Relaxed structures from a DFT study of the reaction SiCl2(g) + H* → SiHCl2* (insertion in a surface bond) at a surface C atom on H-covered 4H-SiC(000-1)

They can include metastable forms and reference structures, such as a clean host or a free molecule. Learned potentials proposed many of the starting structures, and made any amorphous part.

A slab (C48Cl2H24Si49), relaxed in r2SCAN+rVV10 with the first 36 atoms held:
123
Lattice="10.6518 0 0 -5.3259 9.2247 0 0 0 25" pbc="T T F"
H 3.551 0 6
H 8.877 0 6
H 0.888 1.538 6
H 6.213 1.538 6
H -1.775 3.075 6
H 3.551 3.075 6
H 0.888 4.612 6
H 6.213 4.612 6
H -1.775 6.15 6
H 3.551 6.15 6
H -4.438 7.687 6
H 0.888 7.687 6
Si 3.551 0 7.49
Si 8.877 0 7.49
Si 0.888 1.538 7.49
Si 6.213 1.538 7.49
Si -1.775 3.075 7.49
Si 3.551 3.075 7.49
Si 0.888 4.612 7.49
Si 6.213 4.612 7.49
Si -1.775 6.15 7.49
Si 3.551 6.15 7.49
Si -4.438 7.687 7.49
Si 0.888 7.687 7.49
C 0 0 8.117
C 5.326 0 8.117
C 2.663 1.538 8.117
C 7.989 1.538 8.117
C 0 3.075 8.117
C 5.326 3.075 8.117
C -2.663 4.612 8.117
C 2.663 4.612 8.117
C 0 6.15 8.117
C 5.326 6.15 8.117
C -2.663 7.687 8.117
C 2.663 7.687 8.117
Si 0 0 10.007
Si 5.326 0 10.007
Si 2.663 1.537 10.008
Si 7.989 1.538 10.007
Si 0 3.075 10.007
Si 5.326 3.075 10.008
Si -2.663 4.612 10.007
Si 2.663 4.612 10.007
Si 0 6.15 10.007
Si 5.326 6.15 10.007
Si -2.663 7.687 10.007
Si 2.663 7.687 10.007
C 3.551 0 10.642
C 8.876 0 10.641
C 0.888 1.538 10.642
C 6.214 1.537 10.642
C -1.775 3.075 10.641
C 3.551 3.075 10.642
C 0.888 4.612 10.642
C 6.213 4.612 10.642
C -1.775 6.15 10.641
C 3.55 6.15 10.642
C -4.438 7.687 10.641
C 0.888 7.687 10.642
Si 3.551 0 12.525
Si 8.876 0.001 12.525
Si 0.887 1.537 12.525
Si 6.214 1.537 12.525
Si 3.551 3.075 12.525
Si 8.876 3.074 12.524
Si 0.888 4.612 12.525
Si 6.214 4.612 12.525
Si 3.551 6.149 12.525
Si -1.776 6.151 12.524
Si -4.437 7.687 12.524
Si 0.887 7.688 12.525
C 1.775 0 13.155
C 7.101 0 13.155
C -0.888 1.538 13.155
C 4.439 1.537 13.153
C 1.775 3.075 13.156
C 7.101 3.075 13.155
C -0.888 4.612 13.152
C 4.438 4.612 13.156
C 1.775 6.15 13.155
C -3.551 6.15 13.155
C -0.888 7.688 13.155
C 4.439 7.688 13.152
Si 1.775 0 15.046
Si 7.101 0.001 15.047
Si -0.888 1.538 15.046
Si 4.439 1.536 15.043
Si 1.775 3.071 15.047
Si 7.101 3.075 15.047
Si -0.892 4.612 15.041
Si 4.441 4.61 15.048
Si -3.551 6.15 15.046
Si 1.774 6.153 15.044
Si -0.888 7.688 15.047
Si 4.441 7.691 15.041
C 3.55 0.001 15.642
C 8.877 0 15.642
C 0.887 1.536 15.642
C 6.213 1.538 15.642
C -1.775 3.075 15.642
C 3.551 3.074 15.642
C 0.886 4.613 15.635
C 6.215 4.612 15.642
C -1.775 6.15 15.642
C 3.551 6.151 15.636
C -4.439 7.687 15.642
C 0.887 7.688 15.644
H 3.55 0.005 16.743
H 0.887 1.536 16.742
H 6.21 1.54 16.743
H -1.772 3.077 16.743
H 3.564 3.052 16.742
H 0.853 4.61 16.737
H 6.214 4.613 16.743
H -1.773 6.146 16.743
H 3.57 6.178 16.737
H 0.888 7.686 16.745
H 6.21 7.686 16.743
H 3.553 9.222 16.743
Si 2.422 5.021 19.002
Cl 1.668 3.088 19.25
Cl 4.469 4.676 19.247

A slab (C48Cl2H24Si49), relaxed in r2SCAN+rVV10 with the first 36 atoms held:
123
Lattice="10.6518 0 0 -5.3259 9.2247 0 0 0 25" pbc="T T F"
H 3.551 0 6
H 8.877 0 6
H 0.888 1.538 6
H 6.213 1.538 6
H -1.775 3.075 6
H 3.551 3.075 6
H 0.888 4.612 6
H 6.213 4.612 6
H -1.775 6.15 6
H 3.551 6.15 6
H -4.438 7.687 6
H 0.888 7.687 6
Si 3.551 0 7.49
Si 8.877 0 7.49
Si 0.888 1.538 7.49
Si 6.213 1.538 7.49
Si -1.775 3.075 7.49
Si 3.551 3.075 7.49
Si 0.888 4.612 7.49
Si 6.213 4.612 7.49
Si -1.775 6.15 7.49
Si 3.551 6.15 7.49
Si -4.438 7.687 7.49
Si 0.888 7.687 7.49
C 0 0 8.117
C 5.326 0 8.117
C 2.663 1.538 8.117
C 7.989 1.538 8.117
C 0 3.075 8.117
C 5.326 3.075 8.117
C -2.663 4.612 8.117
C 2.663 4.612 8.117
C 0 6.15 8.117
C 5.326 6.15 8.117
C -2.663 7.687 8.117
C 2.663 7.687 8.117
Si 0 0 10.007
Si 5.326 0 10.007
Si 2.663 1.537 10.007
Si 7.989 1.538 10.008
Si 0 3.075 10.007
Si 5.326 3.075 10.007
Si -2.663 4.612 10.007
Si 2.663 4.613 10.007
Si 0 6.15 10.007
Si 5.326 6.15 10.007
Si -2.663 7.687 10.007
Si 2.663 7.687 10.007
C 3.551 0 10.641
C 8.876 0 10.641
C 0.888 1.537 10.641
C 6.214 1.537 10.641
C -1.775 3.075 10.641
C 3.551 3.075 10.641
C 0.888 4.612 10.641
C 6.214 4.612 10.641
C -1.775 6.15 10.642
C 3.551 6.15 10.641
C -4.438 7.687 10.641
C 0.888 7.687 10.642
Si 8.877 0 12.525
Si 0.887 1.536 12.525
Si 6.215 1.537 12.524
Si -1.775 3.075 12.525
Si 3.551 3.075 12.524
Si 0.887 4.614 12.525
Si 6.215 4.612 12.525
Si -1.775 6.15 12.525
Si 3.55 6.151 12.525
Si -4.438 7.687 12.525
Si 0.888 7.687 12.525
Si -1.776 9.223 12.524
C 1.775 -0.001 13.154
C 7.101 0 13.155
C -0.888 1.537 13.154
C 4.439 1.537 13.152
C 1.775 3.075 13.153
C 7.102 3.075 13.154
C -0.888 4.613 13.155
C 4.439 4.613 13.153
C -3.55 6.15 13.154
C 1.775 6.15 13.154
C -0.888 7.688 13.155
C 4.438 7.688 13.155
Si 1.774 -0.001 15.046
Si 4.444 1.529 15.04
Si 9.763 1.537 15.046
Si 1.763 3.075 15.043
Si 7.102 3.076 15.046
Si -0.888 4.613 15.047
Si 4.444 4.624 15.043
Si -3.55 6.151 15.046
Si 1.775 6.15 15.046
Si -0.887 7.686 15.047
Si 4.438 7.688 15.047
Si 1.776 9.224 15.047
C 3.55 0 15.642
C 8.877 0 15.643
C 0.887 1.536 15.641
C 6.214 1.538 15.642
C -1.775 3.075 15.642
C 3.551 3.076 15.617
C 0.887 4.614 15.643
C 6.215 4.613 15.641
C -1.776 6.15 15.643
C 3.55 6.151 15.642
C -4.438 7.687 15.642
C 0.888 7.687 15.642
H 3.553 0 16.744
H 8.878 0 16.744
H 0.883 1.537 16.741
H 6.213 1.534 16.743
H -1.773 3.075 16.743
H 3.547 3.08 16.732
H 0.888 4.611 16.743
H 6.214 4.617 16.741
H -1.776 6.15 16.743
H 3.551 6.149 16.742
H 0.889 7.686 16.743
H 6.213 7.686 16.743
Si 3.804 2.7 18.916
Cl 1.746 2.947 19.22
Cl 4.486 4.659 19.21

A slab (C48Cl2H24Si49), relaxed in r2SCAN+rVV10 with the first 36 atoms held:
123
Lattice="10.6518 0 0 -5.3259 9.2247 0 0 0 25" pbc="T T F"
H 3.551 0 6
H 8.877 0 6
H 0.888 1.538 6
H 6.213 1.538 6
H -1.775 3.075 6
H 3.551 3.075 6
H 0.888 4.612 6
H 6.213 4.612 6
H -1.775 6.15 6
H 3.551 6.15 6
H -4.438 7.687 6
H 0.888 7.687 6
Si 3.551 0 7.49
Si 8.877 0 7.49
Si 0.888 1.538 7.49
Si 6.213 1.538 7.49
Si -1.775 3.075 7.49
Si 3.551 3.075 7.49
Si 0.888 4.612 7.49
Si 6.213 4.612 7.49
Si -1.775 6.15 7.49
Si 3.551 6.15 7.49
Si -4.438 7.687 7.49
Si 0.888 7.687 7.49
C 0 0 8.117
C 5.326 0 8.117
C 2.663 1.538 8.117
C 7.989 1.538 8.117
C 0 3.075 8.117
C 5.326 3.075 8.117
C -2.663 4.612 8.117
C 2.663 4.612 8.117
C 0 6.15 8.117
C 5.326 6.15 8.117
C -2.663 7.687 8.117
C 2.663 7.687 8.117
Si 0 0 10.007
Si 5.326 0 10.007
Si 2.663 1.537 10.007
Si 7.989 1.538 10.007
Si 0 3.075 10.007
Si 5.326 3.075 10.007
Si -2.663 4.612 10.007
Si 2.663 4.613 10.007
Si 0 6.15 10.007
Si 5.326 6.15 10.007
Si -2.663 7.687 10.007
Si 2.663 7.688 10.007
C 3.551 0 10.641
C 8.876 0 10.642
C 0.888 1.537 10.642
C 6.214 1.537 10.641
C -1.775 3.075 10.642
C 3.551 3.075 10.642
C 0.888 4.612 10.642
C 6.214 4.612 10.642
C -1.775 6.15 10.642
C 3.551 6.15 10.642
C -4.438 7.687 10.642
C 0.888 7.687 10.642
Si 8.877 0 12.525
Si 0.887 1.536 12.525
Si 6.215 1.538 12.524
Si -1.775 3.075 12.525
Si 3.55 3.075 12.525
Si 0.887 4.614 12.525
Si 6.215 4.613 12.525
Si -1.775 6.15 12.525
Si 3.55 6.151 12.525
Si -4.438 7.687 12.525
Si 0.888 7.688 12.526
Si -1.776 9.223 12.524
C 1.775 0 13.155
C 7.101 0 13.156
C -0.888 1.538 13.155
C 4.439 1.537 13.153
C 1.775 3.075 13.153
C 7.101 3.075 13.155
C -0.888 4.613 13.155
C 4.438 4.613 13.154
C -3.55 6.15 13.155
C 1.775 6.15 13.155
C -0.888 7.687 13.156
C 4.438 7.688 13.155
Si 1.774 0 15.047
Si 7.102 -0.001 15.047
Si 4.443 1.529 15.041
Si 9.763 1.537 15.047
Si 1.763 3.075 15.043
Si 7.102 3.076 15.047
Si -0.888 4.613 15.047
Si 4.444 4.624 15.044
Si -3.55 6.151 15.046
Si 1.775 6.15 15.046
Si -0.887 7.686 15.047
Si 4.438 7.688 15.047
C 3.55 0 15.643
C 8.876 0.001 15.643
C 0.887 1.536 15.642
C 6.214 1.538 15.643
C -1.775 3.075 15.643
C 3.55 3.076 15.617
C 0.887 4.614 15.643
C 6.215 4.613 15.642
C -1.776 6.15 15.643
C 3.55 6.152 15.643
C -4.438 7.687 15.643
C 0.888 7.688 15.643
H 3.553 0 16.744
H 8.877 0 16.744
H 0.882 1.538 16.742
H 6.213 1.535 16.744
H -1.773 3.075 16.744
H 3.547 3.077 16.733
H 0.889 4.612 16.743
H 6.215 4.617 16.742
H -1.776 6.149 16.744
H 3.551 6.15 16.743
H 0.889 7.686 16.744
H 6.213 7.686 16.744
Si 3.759 2.689 18.922
Cl 1.712 3.025 19.218
Cl 4.521 4.619 19.206
